Relaxed structures: Fm-3m Ir(111) on P42/mnm MgSb2O6(101)

8 cells of Ir(111) on 1 of MgSb2O6(101), with [1-21] along [010]; the film is strained by −0.9% and −4.5% in the plane and +1.5% along its normal. The learned potential PET-MAD placed the film on the substrate, for up to three pairs of terminations. DFT then relaxed up to 6 Å on each side of the interface, with the rest of the substrate held and the rest of the film rigid, and the same atoms of each slab alone.

The interface (Ir48Mg10O60Sb20), relaxed in r2SCAN+rVV10:
138
Lattice="4.6503 0 0 0 10.3565 0 0 0 48" pbc="T T F"
O 4.095 0.192 6.963
O 1.18 3.692 7.136
Mg 0.129 2.051 7.381
O 3.796 7.852 8.337
O 3.298 2.669 8.547
Sb 4.558 9.648 8.539
Sb 2.152 4.391 8.591
O 1.409 6.168 8.615
O 1.102 0.926 8.708
O 3.735 5.082 9.601
Sb 0.005 6.855 9.821
O 0.95 8.641 9.924
O 3.324 10.294 9.889
Sb 2.369 1.656 9.993
O 1.41 3.399 10.105
O 3.73 2.294 11.249
O 3.261 7.42 11.173
Mg 4.631 4.126 11.318
Mg 2.32 9.244 11.316
O 0.916 5.941 11.372
O 1.411 0.73 11.454
O 3.204 4.743 12.589
O 3.759 9.914 12.608
Sb 0 1.343 12.698
Sb 2.325 6.522 12.698
O 0.921 3.089 12.851
O 1.404 8.267 12.851
O 3.246 2.005 13.937
O 3.729 7.184 13.937
Sb 2.325 3.751 14.09
Sb 0 8.929 14.09
O 0.888 0.357 14.188
O 1.437 5.535 14.188
O 3.729 4.35 15.36
O 3.246 9.528 15.36
Mg 2.325 1.002 15.472
Mg 0 6.18 15.472
O 1.404 2.832 15.582
O 0.921 8.011 15.582
O 3.762 1.647 16.755
O 3.213 6.825 16.755
Sb 0 3.431 16.853
Sb 2.325 8.61 16.853
O 1.404 -0.001 17.006
O 0.921 5.177 17.006
O 3.246 4.093 18.092
O 3.729 9.271 18.092
Sb 0 0.661 18.245
Sb 2.325 5.839 18.245
O 0.888 2.445 18.343
O 1.437 7.623 18.343
O 3.246 1.26 19.516
O 3.729 6.438 19.516
Mg 2.325 3.09 19.627
Mg 0 8.268 19.627
O 1.404 4.92 19.738
O 0.921 10.098 19.738
O 3.762 3.735 20.91
O 3.213 8.914 20.91
Sb 2.325 0.341 21.008
Sb 0 5.519 21.008
O 1.404 2.087 21.161
O 0.921 7.265 21.161
O 3.725 1.024 22.25
O 3.264 6.187 22.263
Sb 0.017 2.762 22.428
Sb 2.315 7.919 22.377
O 0.899 4.542 22.502
O 1.428 9.706 22.473
Mg 4.641 0.015 23.733
O 3.271 3.369 23.716
O 3.683 8.531 23.662
Mg 2.338 5.181 23.831
O 0.964 1.855 23.924
O 1.385 6.983 23.855
O 3.276 0.708 25.093
Sb 4.616 7.545 25.093
O 0.953 9.302 25.139
O 3.717 5.815 25.183
Sb 2.36 2.51 25.253
O 1.362 4.195 25.399
O 3.385 8.484 26.392
Sb 2.193 10.063 26.374
O 3.664 3.138 26.569
O 0.86 6.682 26.613
O 1.45 1.465 26.715
Sb 0.068 4.777 26.821
Mg 2.357 7.327 27.55
O 3.191 5.621 27.785
O 1.309 9.134 27.82
Ir 0.91 4.31 29.477
Ir 0.957 1.752 29.798
Ir 3.257 3.018 29.803
Ir 3.264 5.615 29.786
Ir 0.97 9.51 29.775
Ir 3.283 0.445 29.854
Ir 0.921 6.897 29.917
Ir 3.305 8.228 29.94
Ir 0.164 0.445 32.01
Ir 2.477 1.748 32.032
Ir 0.152 3.044 32.008
Ir 2.467 4.331 31.985
Ir 0.15 5.609 32.061
Ir 2.478 6.908 32.057
Ir 0.167 8.213 32.092
Ir 2.475 9.513 32.073
Ir 1.678 0.456 34.266
Ir 3.999 1.748 34.281
Ir 1.677 3.035 34.265
Ir 4.008 4.324 34.262
Ir 1.688 5.617 34.28
Ir 4.003 6.913 34.282
Ir 1.682 8.215 34.291
Ir 4.01 9.514 34.282
Ir 3.224 0.446 36.52
Ir 0.899 1.741 36.52
Ir 3.224 3.035 36.52
Ir 0.899 4.33 36.52
Ir 3.224 5.624 36.52
Ir 0.899 6.919 36.52
Ir 3.224 8.213 36.52
Ir 0.899 9.508 36.52
Ir 0.108 0.445 38.746
Ir 2.433 1.739 38.746
Ir 0.108 3.034 38.746
Ir 2.433 4.328 38.746
Ir 0.108 5.623 38.746
Ir 2.433 6.918 38.746
Ir 0.108 8.212 38.746
Ir 2.433 9.507 38.746
Ir 1.637 0.443 40.951
Ir 3.963 1.737 40.951
Ir 1.637 3.032 40.951
Ir 3.963 4.327 40.951
Ir 1.637 5.621 40.951
Ir 3.963 6.916 40.951
Ir 1.637 8.21 40.951
Ir 3.963 9.505 40.951

The strained slab of Fm-3m Ir(111) alone (Ir48), relaxed in r2SCAN+rVV10:
48
Lattice="4.6503 0 0 0 10.3565 0 0 0 25.6" pbc="T T F"
Ir 3.312 0.44 7.244
Ir 0.986 1.734 7.244
Ir 3.312 3.029 7.244
Ir 0.987 4.324 7.244
Ir 3.312 5.618 7.244
Ir 0.986 6.913 7.244
Ir 3.312 8.207 7.244
Ir 0.986 9.502 7.244
Ir 0.176 0.44 9.452
Ir 2.501 1.735 9.452
Ir 0.176 3.029 9.452
Ir 2.501 4.324 9.452
Ir 0.176 5.618 9.452
Ir 2.501 6.913 9.452
Ir 0.176 8.207 9.452
Ir 2.501 9.502 9.452
Ir 1.71 0.44 11.684
Ir 4.035 1.735 11.684
Ir 1.71 3.029 11.684
Ir 4.035 4.324 11.684
Ir 1.71 5.618 11.684
Ir 4.035 6.913 11.684
Ir 1.71 8.207 11.684
Ir 4.035 9.502 11.684
Ir 3.257 0.441 13.928
Ir 0.932 1.736 13.928
Ir 3.257 3.03 13.928
Ir 0.932 4.325 13.928
Ir 3.257 5.62 13.928
Ir 0.932 6.914 13.928
Ir 3.257 8.209 13.928
Ir 0.932 9.503 13.928
Ir 0.141 0.44 16.154
Ir 2.466 1.734 16.154
Ir 0.141 3.029 16.154
Ir 2.466 4.324 16.154
Ir 0.141 5.618 16.154
Ir 2.466 6.913 16.154
Ir 0.141 8.207 16.154
Ir 2.466 9.502 16.154
Ir 1.671 0.438 18.358
Ir 3.996 1.733 18.358
Ir 1.671 3.027 18.358
Ir 3.996 4.322 18.358
Ir 1.671 5.616 18.358
Ir 3.996 6.911 18.358
Ir 1.671 8.205 18.358
Ir 3.996 9.5 18.358
